Relaxed crystal structures

Lu3Co11B4 (P6/mmm), relaxed in r2SCAN:
{"group": "P6/mmm", "cell": {"a": 4.97, "c": 9.667}, "sites": [["Lu", "1a", 0, 0, 0], ["Lu", "2e", 0, 0, 0.3445], ["Co", "2c", "1/3", "2/3", 0], ["Co", "3g", 0.5, 0, 0.5], ["Co", "6i", 0.5, 0, 0.1989], ["B", "4h", "1/3", "2/3", 0.3518]]}

Lu2Co17 (R-3m), relaxed in r2SCAN:
{"group": "R-3m", "cell": {"a": 8.2, "c": 12.052}, "sites": [["Lu", "6c", 0, 0, 0.3438], ["Co", "6c", 0, 0, 0.0946], ["Co", "9d", 0.5, 0, 0.5], ["Co", "18f", 0.294, 0, 0], ["Co", "18h", 0.5004, 0.4996, 0.1545]]}

LuFeCo (Imma), relaxed in r2SCAN:
{"group": "Imma", "cell": {"a": 5.126, "b": 5.133, "c": 6.954}, "sites": [["Lu", "4e", 0, 0.25, 0.1215], ["Fe", "4b", 0, 0, 0.5], ["Co", "4d", 0.25, 0.25, 0.75]]}

Lu2Fe3Co (R-3m), relaxed in r2SCAN:
{"group": "R-3m", "cell": {"a": 5.097, "c": 12.359}, "sites": [["Lu", "6c", 0, 0, 0.1254], ["Fe", "9e", 0.5, 0, 0], ["Co", "3b", 0, 0, 0.5]]}

LuFe3Co2 (P6/mmm), relaxed in r2SCAN:
{"group": "P6/mmm", "cell": {"a": 4.981, "c": 3.934}, "sites": [["Lu", "1a", 0, 0, 0], ["Co", "2c", "1/3", "2/3", 0], ["Fe", "3g", 0.5, 0, 0.5]]}

Lu2MnCo3 (R-3m), relaxed in r2SCAN:
{"group": "R-3m", "cell": {"a": 5.028, "c": 12.69}, "sites": [["Lu", "6c", 0, 0, 0.1218], ["Co", "9e", 0.5, 0, 0], ["Mn", "3b", 0, 0, 0.5]]}

MnCoB2 (Pmc21), relaxed in r2SCAN:
{"group": "Pmc2_1", "cell": {"a": 2.977, "b": 3.974, "c": 5.426}, "sites": [["Mn", "2a", 0, 0.8749, 0.177], ["Co", "2b", 0.5, 0.6344, 0.819], ["B", "2a", 0, 0.3783, 0.031], ["B", "2b", 0.5, 0.1425, 0.9648]]}

Lu2Fe3Co (P63/mmc), relaxed in r2SCAN:
{"group": "P6_3/mmc", "cell": {"a": 5.105, "c": 8.272}, "sites": [["Lu", "4f", "1/3", "2/3", 0.0626], ["Co", "2a", 0, 0, 0], ["Fe", "6h", 0.8347, 0.6694, 0.25]]}

Lu2Fe3Co (Pmna), relaxed in r2SCAN:
{"group": "Pmna", "cell": {"a": 5.092, "b": 5.06, "c": 7.189}, "sites": [["Lu", "4h", 0, 0.2496, 0.1253], ["Co", "2b", 0.5, 0, 0], ["Fe", "2c", 0.5, 0.5, 0], ["Fe", "4g", 0.25, 0.7527, 0.25]]}
